Relaxed structures from a DFT study of interstitial C at the coincidence interface of tetragonal WSi2(110) with Si-terminated 3C-SiC(111)

They can include metastable forms and reference structures, such as a clean host or a free molecule. Learned potentials proposed many of the starting structures, and made any amorphous part.

A periodic cell (C37Si84W24), relaxed in r2SCAN with the first 30 atoms held:
145
Lattice="9.0288 0 0 4.4595 7.8506 0 -0.4558 -0.2653 24.1476" pbc="T T T"
Si -0.055 -0.036 20.827
Si 7.448 2.585 20.827
Si 1.467 2.605 20.884
Si 4.468 2.589 20.877
Si 2.936 5.221 20.877
Si 5.922 5.197 20.877
Si 2.953 -0.04 21.004
Si 5.972 -0.029 20.993
Si 8.93 5.203 21.004
C 8.975 1.719 21.373
C 4.418 4.322 21.438
C 2.96 1.753 21.627
C 5.986 1.76 21.574
C 7.391 4.273 21.568
C 10.493 4.323 21.627
C 5.844 6.931 21.568
C 8.92 6.942 21.581
C 11.993 6.951 21.574
Si 8.912 1.683 23.246
Si 4.374 4.296 23.319
Si 4.36 1.635 23.593
W 6.633 2.965 23.634
Si 11.082 5.598 23.593
W 4.332 6.918 23.634
Si 2.108 0.339 23.692
Si 6.671 0.378 23.738
W 2.113 2.98 23.669
Si 8.842 4.28 23.692
Si 6.616 5.601 23.697
W 8.863 6.909 23.809
Si 1.484 2.591 1.689
Si 5.989 2.603 1.718
Si 3.71 3.886 1.677
Si 8.228 3.865 1.736
Si 3.721 6.501 1.716
Si 5.924 7.824 1.736
W 3.742 1.276 1.793
W 8.261 1.279 1.795
W 5.966 5.199 1.777
W 10.484 5.205 1.792
Si 8.214 6.507 1.804
Si 10.473 7.822 1.798
Si 2.652 0.622 4.01
Si 7.177 0.627 4.01
Si 4.888 1.924 4.009
Si 9.405 1.924 4.015
W 2.628 3.235 4.02
W 7.139 3.234 4.022
Si 4.877 4.544 4.003
Si 9.396 4.543 4.007
Si 7.109 5.841 4.006
Si 11.635 5.847 4.003
W 4.857 7.16 4.023
W 9.373 7.16 4.043
Si 1.546 -0.044 6.275
Si 6.067 -0.04 6.28
W 3.805 1.259 6.275
W 8.312 1.274 6.277
Si 1.539 2.578 6.273
Si 6.052 2.578 6.279
Si 3.771 3.878 6.277
Si 8.29 3.879 6.279
W 6.031 5.186 6.262
W 10.542 5.199 6.265
Si 3.769 6.507 6.275
Si 8.286 6.504 6.285
W 2.693 3.219 8.486
W 7.208 3.227 8.537
Si 4.933 4.528 8.53
Si 9.469 4.531 8.52
Si 11.7 5.847 8.538
Si 7.186 5.852 8.516
W 4.913 7.149 8.499
W 9.434 7.17 8.529
Si 2.693 0.64 8.563
Si 7.225 0.61 8.599
Si 4.948 1.92 8.573
Si 9.471 1.899 8.581
Si 8.498 3.667 10.678
Si 3.797 3.902 10.749
W 6.097 5.202 10.675
W 10.654 5.177 10.674
Si 8.213 6.724 10.68
Si 1.545 -0.033 10.802
W 8.331 1.201 10.78
W 3.818 1.321 10.805
Si 3.839 6.431 10.797
Si 6.089 2.603 10.858
Si 6.107 -0.047 10.991
Si 1.604 2.57 11.142
C 8.475 5.21 11.634
Si 5.83 5.198 13.213
Si 11.761 5.201 13.24
Si 8.874 0.027 13.268
Si 2.944 0.061 13.328
Si 4.317 2.498 13.259
Si 7.387 2.537 13.338
Si 5.903 -0.067 13.367
Si 8.77 5.196 13.443
Si 1.354 2.599 13.466
C 4.299 4.306 13.833
C 5.855 6.978 13.87
C 5.861 1.688 13.96
C 7.293 4.287 14.008
C 10.31 4.352 14.037
C 11.88 6.931 13.965
C 8.846 6.952 14.008
C 2.855 1.733 14.094
C 8.884 1.715 14.058
Si 4.352 4.319 15.768
Si 11.883 6.94 15.845
Si 5.869 6.961 15.809
Si 2.886 1.72 15.93
Si 5.885 1.703 15.859
Si 8.901 1.713 15.917
Si 7.354 4.312 15.875
Si 10.375 4.345 15.902
Si 8.868 6.953 15.89
C 4.373 6.058 16.434
C 1.389 0.831 16.523
C 4.398 0.832 16.542
C 7.392 0.827 16.5
C 5.846 3.449 16.474
C 2.874 3.477 16.501
C 8.879 3.464 16.529
C 7.366 6.072 16.498
C 10.378 6.089 16.531
Si 4.391 6.068 18.332
Si 1.416 0.836 18.392
Si 4.422 0.824 18.426
Si 7.418 0.831 18.372
Si 2.907 3.47 18.371
Si 5.892 3.453 18.352
Si 8.917 3.463 18.395
Si 7.397 6.077 18.403
Si 10.393 6.085 18.419
C -0.092 -0.046 18.964
C 1.419 2.595 19.006
C 4.406 2.573 19.012
C 7.406 2.582 18.968
C 2.884 5.213 19.004
C 5.896 5.197 18.995
C 2.909 -0.032 19.082
C 5.941 -0.029 19.083
C 8.903 5.189 19.079

A periodic cell (C37Si84W24), relaxed in r2SCAN with the first 30 atoms held:
145
Lattice="9.0288 0 0 4.4595 7.8506 0 -0.4558 -0.2653 24.1476" pbc="T T T"
Si -0.055 -0.036 20.827
Si 7.448 2.585 20.827
Si 1.467 2.605 20.884
Si 4.468 2.589 20.877
Si 2.936 5.221 20.877
Si 5.922 5.197 20.877
Si 2.953 -0.04 21.004
Si 5.972 -0.029 20.993
Si 8.93 5.203 21.004
C 8.975 1.719 21.373
C 4.418 4.322 21.438
C 2.96 1.753 21.627
C 5.986 1.76 21.574
C 7.391 4.273 21.568
C 10.493 4.323 21.627
C 5.844 6.931 21.568
C 8.92 6.942 21.581
C 11.993 6.951 21.574
Si 8.912 1.683 23.246
Si 4.374 4.296 23.319
Si 4.36 1.635 23.593
W 6.633 2.965 23.634
Si 11.082 5.598 23.593
W 4.332 6.918 23.634
Si 2.108 0.339 23.692
Si 6.671 0.378 23.738
W 2.113 2.98 23.669
Si 8.842 4.28 23.692
Si 6.616 5.601 23.697
W 8.863 6.909 23.809
Si 1.441 2.562 1.681
Si 5.947 2.573 1.715
Si 8.187 3.835 1.737
Si 3.667 3.856 1.687
Si 3.676 6.471 1.713
Si 5.881 7.794 1.737
W 3.697 1.244 1.795
W 8.213 1.246 1.804
W 5.919 5.167 1.774
W 10.438 5.174 1.794
Si 8.172 6.477 1.799
Si 10.431 7.792 1.804
Si 2.565 0.562 4.003
Si 7.092 0.569 4.012
Si 4.805 1.866 4.011
Si 9.321 1.866 4.021
W 2.541 3.175 4.019
W 7.056 3.179 4.023
Si 4.792 4.486 3.998
Si 9.313 4.487 4.008
Si 7.023 5.784 4.008
Si 11.548 5.787 4.014
W 4.77 7.098 4.025
W 9.287 7.101 4.048
W 3.667 1.19 6.27
W 8.187 1.188 6.277
Si 1.411 2.494 6.275
Si 5.93 2.494 6.276
Si 3.645 3.791 6.277
Si 8.167 3.798 6.279
W 5.903 5.102 6.264
W 10.427 5.093 6.281
Si 3.641 6.42 6.277
Si 8.16 6.418 6.287
Si 5.875 7.721 6.278
Si 10.398 7.72 6.289
Si 2.537 0.493 8.537
Si 4.777 1.786 8.52
W 7.031 3.114 8.524
Si 4.753 4.424 8.513
Si 7.019 5.732 8.54
W 4.749 7.04 8.501
W 9.269 7.031 8.499
Si 7.071 0.489 8.585
Si 9.302 1.806 8.589
W 2.499 3.117 8.55
Si 9.28 4.435 8.576
Si 11.506 5.753 8.577
Si 6.002 2.223 10.648
W 3.649 1.065 10.685
Si 3.496 3.977 10.693
W 5.857 5.062 10.673
W 8.214 1.131 10.772
Si 8.122 3.769 10.838
W 10.357 5.117 10.831
Si 3.653 6.423 10.844
Si 8.093 6.397 10.79
Si 5.901 7.643 10.761
Si 1.404 2.436 11.003
Si 10.378 7.662 11.057
C 4.676 2.985 11.63
Si 5.998 5.324 13.215
Si -0.032 0.109 13.252
Si 3.104 0.141 13.256
Si 7.564 2.618 13.291
Si 2.92 5.291 13.345
Si 9.085 5.296 13.293
Si 6.013 0.049 13.389
Si 1.548 2.684 13.423
Si 4.557 2.756 13.434
C 7.527 4.411 13.876
C 6 7.093 13.854
C 3.068 1.844 14.03
C 6.04 1.806 13.983
C 9.062 1.809 14.015
C 4.49 4.496 13.993
C 8.982 7.021 14.003
C 11.997 7.038 13.976
C 10.516 4.401 14.08
Si 7.505 4.399 15.811
Si 5.98 7.039 15.795
Si 3.023 1.794 15.899
Si 6.016 1.78 15.868
Si 9.031 1.787 15.892
Si 4.481 4.436 15.853
Si 10.507 4.4 15.929
Si 8.975 7.008 15.868
Si 11.988 7.012 15.864
C 1.514 0.908 16.499
C 4.517 0.893 16.525
C 7.515 0.901 16.492
C 3.001 3.536 16.525
C 5.989 3.533 16.459
C 8.992 3.527 16.518
C 7.467 6.137 16.482
C 10.48 6.148 16.534
C 4.48 6.162 16.479
Si 5.972 3.501 18.346
Si 1.487 0.88 18.381
Si 4.489 0.863 18.415
Si 7.489 0.874 18.37
Si 2.976 3.505 18.384
Si 8.98 3.502 18.39
Si 4.454 6.123 18.354
Si 7.459 6.115 18.395
Si 10.455 6.123 18.419
C -0.027 0.002 18.969
C 1.476 2.631 19.007
C 4.475 2.608 19.005
C 7.467 2.619 18.967
C 2.941 5.249 19.007
C 5.953 5.236 18.999
C 2.969 0.003 19.072
C 6.002 0.007 19.078
C 8.957 5.223 19.074

A periodic cell (C37Si84W24), relaxed in r2SCAN with the first 30 atoms held:
145
Lattice="9.0288 0 0 4.4595 7.8506 0 -0.4558 -0.2653 24.1476" pbc="T T T"
Si -0.055 -0.036 20.827
Si 7.448 2.585 20.827
Si 1.467 2.605 20.884
Si 4.468 2.589 20.877
Si 2.936 5.221 20.877
Si 5.922 5.197 20.877
Si 2.953 -0.04 21.004
Si 5.972 -0.029 20.993
Si 8.93 5.203 21.004
C 8.975 1.719 21.373
C 4.418 4.322 21.438
C 2.96 1.753 21.627
C 5.986 1.76 21.574
C 7.391 4.273 21.568
C 10.493 4.323 21.627
C 5.844 6.931 21.568
C 8.92 6.942 21.581
C 11.993 6.951 21.574
Si 8.912 1.683 23.246
Si 4.374 4.296 23.319
Si 4.36 1.635 23.593
W 6.633 2.965 23.634
Si 11.082 5.598 23.593
W 4.332 6.918 23.634
Si 2.108 0.339 23.692
Si 6.671 0.378 23.738
W 2.113 2.98 23.669
Si 8.842 4.28 23.692
Si 6.616 5.601 23.697
W 8.863 6.909 23.809
Si 1.468 2.567 1.68
Si 5.974 2.578 1.71
Si 8.214 3.841 1.73
Si 3.695 3.862 1.677
Si 3.705 6.476 1.708
Si 5.908 7.799 1.731
W 3.726 1.251 1.787
W 8.243 1.253 1.794
W 5.948 5.174 1.77
W 10.467 5.181 1.786
Si 8.198 6.482 1.796
Si 10.458 7.798 1.796
Si 2.618 0.573 3.994
Si 7.146 0.578 4.001
Si 4.856 1.875 3.999
Si 9.376 1.877 4.008
W 2.598 3.187 4.009
W 7.109 3.189 4.011
Si 4.846 4.498 3.993
Si 9.369 4.498 3.997
Si 7.077 5.794 3.999
Si 11.605 5.8 3.996
W 4.824 7.112 4.012
W 9.34 7.112 4.036
Si 6.004 2.505 6.247
Si 8.251 3.813 6.247
W 3.747 1.193 6.254
W 8.271 1.196 6.262
Si 1.499 2.506 6.266
Si 3.722 3.809 6.272
W 5.983 5.12 6.253
W 10.508 5.123 6.255
Si 3.724 6.434 6.265
Si 8.239 6.436 6.279
Si 5.959 7.735 6.263
Si 10.479 7.731 6.278
Si 4.86 1.8 8.478
W 2.627 3.132 8.521
W 7.146 3.129 8.451
Si 4.871 4.428 8.519
Si 9.424 4.463 8.482
Si 7.134 5.747 8.532
W 4.859 7.047 8.479
W 9.371 7.06 8.517
Si 2.643 0.516 8.562
Si 7.16 0.511 8.559
Si 9.415 1.828 8.554
Si 11.636 5.751 8.575
Si 5.962 2.342 10.61
Si 8.423 3.78 10.627
W 8.315 1.092 10.694
W 6.056 5.015 10.675
W 3.756 1.132 10.79
Si 3.746 3.749 10.812
W 10.553 5.101 10.791
Si 3.809 6.368 10.795
Si 8.253 6.38 10.837
Si 5.979 7.657 10.751
Si 10.504 7.677 11.019
Si 1.521 2.442 11.09
C 7.248 2.963 11.747
Si 5.918 5.3 13.226
Si 3.013 0.111 13.273
Si 8.905 0.109 13.261
Si 4.373 2.553 13.295
Si 2.825 5.244 13.268
Si 5.982 0.028 13.386
Si 8.991 5.279 13.352
Si 1.397 2.639 13.459
Si 7.393 2.733 13.517
C 4.396 4.367 13.846
C 5.902 7.07 13.856
C 5.908 1.767 14.016
C 7.432 4.49 14.034
C 8.927 7.022 13.994
C 11.937 6.981 13.972
C 2.903 1.78 14.081
C 8.898 1.805 14.053
C 10.432 4.374 14.077
Si 4.413 4.368 15.782
Si 5.913 7.022 15.801
Si 2.928 1.764 15.925
Si 5.92 1.752 15.89
Si 8.936 1.768 15.917
Si 7.435 4.429 15.894
Si 10.439 4.381 15.928
Si 8.917 7 15.882
Si 11.928 6.981 15.851
C 4.421 6.107 16.437
C 1.423 0.886 16.519
C 7.432 0.868 16.504
C 2.937 3.514 16.515
C 5.921 3.513 16.466
C 8.928 3.517 16.539
C 10.422 6.129 16.535
C 7.409 6.158 16.529
C 4.435 0.876 16.55
Si 4.419 6.096 18.334
Si 1.439 0.867 18.392
Si 4.445 0.851 18.43
Si 7.444 0.856 18.375
Si 2.94 3.494 18.379
Si 5.93 3.489 18.35
Si 8.944 3.493 18.402
Si 7.423 6.121 18.418
Si 10.418 6.112 18.422
C -0.068 -0.021 18.965
C 1.444 2.621 19.009
C 4.44 2.6 19.01
C 7.433 2.606 18.969
C 2.909 5.236 19.004
C 5.922 5.226 18.999
C 2.929 0.003 19.092
C 5.963 -0.005 19.084
C 8.924 5.217 19.083

A periodic cell (C37Si84W24), relaxed in r2SCAN with the first 30 atoms held:
145
Lattice="9.0288 0 0 4.4595 7.8506 0 -0.4558 -0.2653 24.1476" pbc="T T T"
Si -0.055 -0.036 20.827
Si 7.448 2.585 20.827
Si 1.467 2.605 20.884
Si 4.468 2.589 20.877
Si 2.936 5.221 20.877
Si 5.922 5.197 20.877
Si 2.953 -0.04 21.004
Si 5.972 -0.029 20.993
Si 8.93 5.203 21.004
C 8.975 1.719 21.373
C 4.418 4.322 21.438
C 2.96 1.753 21.627
C 5.986 1.76 21.574
C 7.391 4.273 21.568
C 10.493 4.323 21.627
C 5.844 6.931 21.568
C 8.92 6.942 21.581
C 11.993 6.951 21.574
Si 8.912 1.683 23.246
Si 4.374 4.296 23.319
Si 4.36 1.635 23.593
W 6.633 2.965 23.634
Si 11.082 5.598 23.593
W 4.332 6.918 23.634
Si 2.108 0.339 23.692
Si 6.671 0.378 23.738
W 2.113 2.98 23.669
Si 8.842 4.28 23.692
Si 6.616 5.601 23.697
W 8.863 6.909 23.809
Si 1.476 2.576 1.688
Si 5.982 2.586 1.718
Si 8.221 3.849 1.738
Si 3.702 3.87 1.681
Si 3.712 6.484 1.716
Si 5.916 7.808 1.74
W 3.733 1.259 1.796
W 8.251 1.261 1.801
W 5.958 5.183 1.779
W 10.474 5.189 1.794
Si 8.207 6.491 1.804
Si 10.464 7.805 1.802
Si 2.636 0.592 4.013
Si 7.158 0.595 4.014
Si 4.872 1.892 4.015
Si 9.387 1.893 4.019
W 2.611 3.204 4.02
W 7.123 3.206 4.028
Si 4.863 4.515 4.002
Si 9.382 4.515 4.013
Si 7.093 5.812 4.011
Si 11.615 5.816 4.014
W 4.84 7.127 4.029
W 9.356 7.13 4.052
W 3.775 1.225 6.287
W 8.283 1.225 6.277
Si 1.512 2.534 6.277
Si 6.029 2.532 6.286
Si 3.747 3.836 6.255
Si 8.266 3.837 6.282
W 6.008 5.142 6.273
W 10.521 5.146 6.285
Si 3.739 6.461 6.287
Si 8.268 6.465 6.297
Si 5.976 7.758 6.276
Si 10.498 7.762 6.307
Si 9.411 1.842 8.54
W 2.65 3.161 8.509
W 7.175 3.164 8.537
Si 4.884 4.473 8.512
Si 7.152 5.797 8.529
W 4.868 7.093 8.506
Si 2.685 0.537 8.553
Si 7.192 0.56 8.629
Si 4.928 1.851 8.576
Si 9.425 4.488 8.567
Si 11.649 5.786 8.591
W 9.404 7.102 8.565
Si 1.685 2.283 10.62
W 6.007 5.135 10.642
W 3.817 1.201 10.822
W 8.376 1.175 10.806
Si 3.783 3.814 10.794
Si 8.211 3.942 10.753
W 10.561 5.109 10.82
Si 3.773 6.429 10.809
Si 6.016 7.669 10.802
Si 6.084 2.548 10.868
Si 8.274 6.436 10.853
Si 10.574 7.71 11.024
C 9.59 3.107 11.751
Si 5.899 5.238 13.165
Si -0.119 0.068 13.282
Si 2.968 0.108 13.285
Si 4.322 2.538 13.252
Si 7.396 2.551 13.335
Si 2.801 5.226 13.279
Si 5.946 -0.002 13.37
Si 8.975 5.306 13.361
Si 10.261 2.716 13.486
C 4.373 4.342 13.831
C 7.434 4.359 13.864
C 5.894 7.007 13.854
C 5.867 1.743 13.968
C 2.797 1.811 14.006
C 8.883 7.028 14.006
C 11.912 6.968 13.97
C 8.867 1.734 14.109
C 10.399 4.415 14.125
Si 4.394 4.35 15.764
Si 7.429 4.359 15.814
Si 5.897 6.987 15.791
Si 5.905 1.738 15.857
Si 8.911 1.733 15.943
Si 2.883 1.763 15.883
Si 8.895 6.991 15.882
Si 11.907 6.968 15.852
Si 10.42 4.385 15.953
C 5.907 3.494 16.434
C 4.401 6.087 16.431
C 1.41 0.855 16.514
C 4.402 0.876 16.515
C 7.4 0.851 16.512
C 2.919 3.502 16.507
C 8.914 3.492 16.533
C 7.396 6.101 16.478
C 10.399 6.13 16.549
Si 5.923 3.479 18.333
Si 4.407 6.085 18.33
Si 4.429 0.848 18.412
Si 7.426 0.846 18.379
Si 1.432 0.852 18.387
Si 2.931 3.484 18.374
Si 8.932 3.481 18.399
Si 7.414 6.093 18.394
Si 10.406 6.109 18.429
C -0.079 -0.03 18.961
C 1.436 2.609 19.003
C 4.432 2.593 19.002
C 7.422 2.597 18.966
C 2.898 5.228 19.003
C 5.912 5.214 18.99
C 2.923 -0.018 19.074
C 5.946 -0.008 19.084
C 8.915 5.205 19.079

A periodic cell (C37Si84W24), relaxed in r2SCAN with the first 30 atoms held:
145
Lattice="9.0288 0 0 4.4595 7.8506 0 -0.4558 -0.2653 24.1476" pbc="T T T"
Si -0.055 -0.036 20.827
Si 7.448 2.585 20.827
Si 1.467 2.605 20.884
Si 4.468 2.589 20.877
Si 2.936 5.221 20.877
Si 5.922 5.197 20.877
Si 2.953 -0.04 21.004
Si 5.972 -0.029 20.993
Si 8.93 5.203 21.004
C 8.975 1.719 21.373
C 4.418 4.322 21.438
C 2.96 1.753 21.627
C 5.986 1.76 21.574
C 7.391 4.273 21.568
C 10.493 4.323 21.627
C 5.844 6.931 21.568
C 8.92 6.942 21.581
C 11.993 6.951 21.574
Si 8.912 1.683 23.246
Si 4.374 4.296 23.319
Si 4.36 1.635 23.593
W 6.633 2.965 23.634
Si 11.082 5.598 23.593
W 4.332 6.918 23.634
Si 2.108 0.339 23.692
Si 6.671 0.378 23.738
W 2.113 2.98 23.669
Si 8.842 4.28 23.692
Si 6.616 5.601 23.697
W 8.863 6.909 23.809
Si 5.941 2.599 1.712
Si 10.465 2.587 1.679
Si 3.663 3.882 1.683
Si 8.181 3.861 1.736
Si 3.672 6.497 1.712
Si 5.876 7.821 1.735
W 3.693 1.269 1.792
W 8.208 1.273 1.8
W 5.916 5.193 1.772
W 10.434 5.199 1.792
Si 8.167 6.504 1.798
Si 10.424 7.817 1.8
Si 2.559 0.613 4.006
Si 7.079 0.616 4.001
Si 4.794 1.914 4.012
Si 9.309 1.913 4.011
W 2.533 3.224 4.01
W 7.045 3.226 4.023
Si 4.786 4.536 3.992
Si 9.303 4.537 4.006
Si 7.016 5.833 4.003
Si 11.539 5.838 4.012
W 4.763 7.147 4.023
W 9.278 7.151 4.043
Si 3.635 3.865 6.246
Si 1.407 -0.063 6.274
Si 5.924 -0.057 6.294
W 8.168 1.249 6.259
W 3.66 1.257 6.277
Si 1.398 2.564 6.251
Si 5.915 2.561 6.279
Si 8.148 3.868 6.274
W 5.894 5.18 6.263
W 10.408 5.176 6.277
Si 3.627 6.493 6.279
Si 8.153 6.495 6.286
Si 9.239 1.872 8.477
W 2.496 3.203 8.491
W 7.017 3.204 8.521
Si 4.757 4.519 8.475
Si 7.02 5.836 8.53
W 4.73 7.134 8.521
W 9.258 7.138 8.534
Si 2.533 0.589 8.556
Si 7.036 0.59 8.623
Si 4.768 1.887 8.583
Si 9.271 4.526 8.556
Si 11.503 5.828 8.583
Si 10.288 2.482 10.585
W 5.886 5.176 10.632
Si 3.668 3.885 10.692
Si 1.388 -0.107 10.804
W 8.164 1.246 10.775
W 3.618 1.269 10.842
Si 8.099 3.874 10.804
W 10.398 5.133 10.842
Si 8.132 6.483 10.806
Si 5.877 2.583 10.854
Si 3.627 6.449 10.854
Si 5.89 -0.077 11.027
C 2.342 3.113 11.87
Si 5.988 5.236 13.161
Si -0.006 0.085 13.263
Si 3.074 0.076 13.315
Si 4.495 2.528 13.337
Si 7.577 2.568 13.263
Si 2.897 5.275 13.337
Si 9.091 5.25 13.315
Si 6.026 0.003 13.371
Si 1.655 2.714 13.543
C 4.458 4.345 13.839
C 7.523 4.359 13.858
C 5.984 7.003 13.858
C 6.052 1.749 13.971
C 9.115 1.801 13.984
C 8.991 6.984 14.004
C 12.017 7.014 13.971
C 3.057 1.726 14.159
C 10.517 4.42 14.159
Si 4.466 4.35 15.785
Si 7.503 4.36 15.796
Si 5.975 6.986 15.796
Si 6.014 1.741 15.859
Si 9.043 1.759 15.88
Si 8.981 6.978 15.88
Si 11.991 6.984 15.859
Si 3.024 1.729 15.975
Si 10.504 4.39 15.975
C 5.983 3.496 16.435
C 4.473 6.09 16.435
C 1.499 0.853 16.521
C 7.524 0.875 16.482
C 2.997 3.495 16.534
C 8.989 3.497 16.521
C 7.47 6.099 16.477
C 4.533 0.852 16.559
C 10.487 6.136 16.559
Si 5.968 3.48 18.334
Si 4.451 6.085 18.334
Si 4.497 0.838 18.433
Si 1.479 0.851 18.392
Si 7.491 0.856 18.365
Si 2.978 3.483 18.391
Si 8.977 3.481 18.392
Si 7.46 6.092 18.393
Si 10.457 6.111 18.433
C -0.034 -0.03 18.963
C 1.474 2.609 19.006
C 4.476 2.59 19.008
C 7.464 2.601 18.963
C 2.941 5.228 19.009
C 5.952 5.215 18.991
C 2.969 -0.018 19.076
C 6.009 -0.007 19.09
C 8.958 5.206 19.076

A periodic cell (C37Si84W24), relaxed in r2SCAN with the first 30 atoms held:
145
Lattice="9.0288 0 0 4.4595 7.8506 0 -0.4558 -0.2653 24.1476" pbc="T T T"
Si -0.055 -0.036 20.827
Si 7.448 2.585 20.827
Si 1.467 2.605 20.884
Si 4.468 2.589 20.877
Si 2.936 5.221 20.877
Si 5.922 5.197 20.877
Si 2.953 -0.04 21.004
Si 5.972 -0.029 20.993
Si 8.93 5.203 21.004
C 8.975 1.719 21.373
C 4.418 4.322 21.438
C 2.96 1.753 21.627
C 5.986 1.76 21.574
C 7.391 4.273 21.568
C 10.493 4.323 21.627
C 5.844 6.931 21.568
C 8.92 6.942 21.581
C 11.993 6.951 21.574
Si 8.912 1.683 23.246
Si 4.374 4.296 23.319
Si 4.36 1.635 23.593
W 6.633 2.965 23.634
Si 11.082 5.598 23.593
W 4.332 6.918 23.634
Si 2.108 0.339 23.692
Si 6.671 0.378 23.738
W 2.113 2.98 23.669
Si 8.842 4.28 23.692
Si 6.616 5.601 23.697
W 8.863 6.909 23.809
Si 1.465 2.528 1.682
Si 5.972 2.537 1.716
Si 3.689 3.821 1.686
Si 8.211 3.799 1.735
Si 3.7 6.435 1.712
Si 5.905 7.757 1.738
W 3.72 1.212 1.798
W 8.239 1.209 1.807
W 5.943 5.131 1.776
W 10.461 5.14 1.795
Si 8.196 6.441 1.796
Si 10.454 7.756 1.801
Si 2.612 0.499 4.008
Si 7.14 0.503 4.008
Si 4.848 1.799 4.014
Si 9.369 1.801 4.02
W 2.586 3.109 4.029
W 7.099 3.112 4.027
Si 4.837 4.419 4
Si 9.36 4.419 4.008
Si 7.065 5.714 4.003
Si 11.591 5.718 4.011
W 4.815 7.032 4.029
W 9.331 7.036 4.046
W 3.738 1.087 6.289
W 8.258 1.096 6.277
Si 1.484 2.399 6.297
Si 5.996 2.398 6.276
Si 3.705 3.692 6.286
Si 8.233 3.697 6.283
W 5.969 4.997 6.276
W 10.485 5.003 6.292
Si 3.711 6.321 6.269
Si 8.217 6.319 6.253
Si 5.944 7.624 6.279
Si 10.463 7.622 6.279
Si 7.17 0.384 8.507
Si 4.843 4.3 8.532
Si 7.105 5.613 8.524
W 4.838 6.917 8.497
W 9.348 6.905 8.498
Si 2.629 0.384 8.56
Si 4.868 1.681 8.551
Si 9.386 1.681 8.611
W 2.595 2.986 8.596
W 7.128 2.982 8.552
Si 9.373 4.287 8.576
Si 11.619 5.572 8.565
Si 10.633 7.266 10.543
Si 5.951 2.454 10.742
W 5.992 4.969 10.662
Si 5.968 7.537 10.737
W 8.261 0.912 10.759
W 3.779 0.955 10.784
Si 3.806 6.192 10.835
Si 8.21 6.223 10.816
Si 3.733 3.588 10.904
Si 8.211 3.593 10.91
W 10.49 4.91 10.888
Si 1.504 2.203 11.027
C 5.98 0.803 11.632
Si 8.943 0.169 13.233
Si 5.955 5.346 13.187
Si 3.046 0.171 13.255
Si 9.066 5.364 13.315
Si 11.87 5.354 13.308
Si 5.992 0.235 13.395
Si 1.46 2.724 13.409
Si 4.385 2.751 13.371
Si 7.521 2.782 13.363
C 5.94 7.124 13.829
C 4.417 4.517 13.911
C 7.497 4.534 13.936
C 11.928 7.116 13.947
C 8.978 1.873 14.024
C 5.964 1.973 14.002
C 8.983 7.121 13.965
C 2.95 1.859 14.058
C 10.472 4.447 14.092
Si 4.436 4.462 15.817
Si 7.474 4.473 15.844
Si 5.939 7.08 15.778
Si 11.941 7.067 15.839
Si 2.959 1.832 15.913
Si 8.98 1.839 15.896
Si 5.963 1.873 15.886
Si 10.469 4.445 15.937
Si 8.954 7.072 15.858
C 4.435 6.196 16.438
C 1.457 0.942 16.501
C 4.477 0.952 16.519
C 7.461 0.954 16.482
C 2.964 3.575 16.52
C 5.952 3.609 16.475
C 8.956 3.576 16.529
C 7.442 6.209 16.482
C 10.447 6.196 16.529
Si 4.429 6.144 18.335
Si 1.457 0.903 18.382
Si 4.467 0.894 18.415
Si 7.461 0.902 18.366
Si 2.955 3.53 18.383
Si 5.949 3.539 18.356
Si 8.959 3.53 18.397
Si 7.442 6.153 18.397
Si 10.434 6.152 18.418
C -0.055 0.021 18.959
C 4.457 2.636 19.004
C 7.446 2.644 18.966
C 1.457 2.652 19.004
C 2.922 5.271 19.001
C 5.935 5.271 18.995
C 2.949 0.034 19.072
C 5.979 0.032 19.074
C 8.938 5.25 19.073
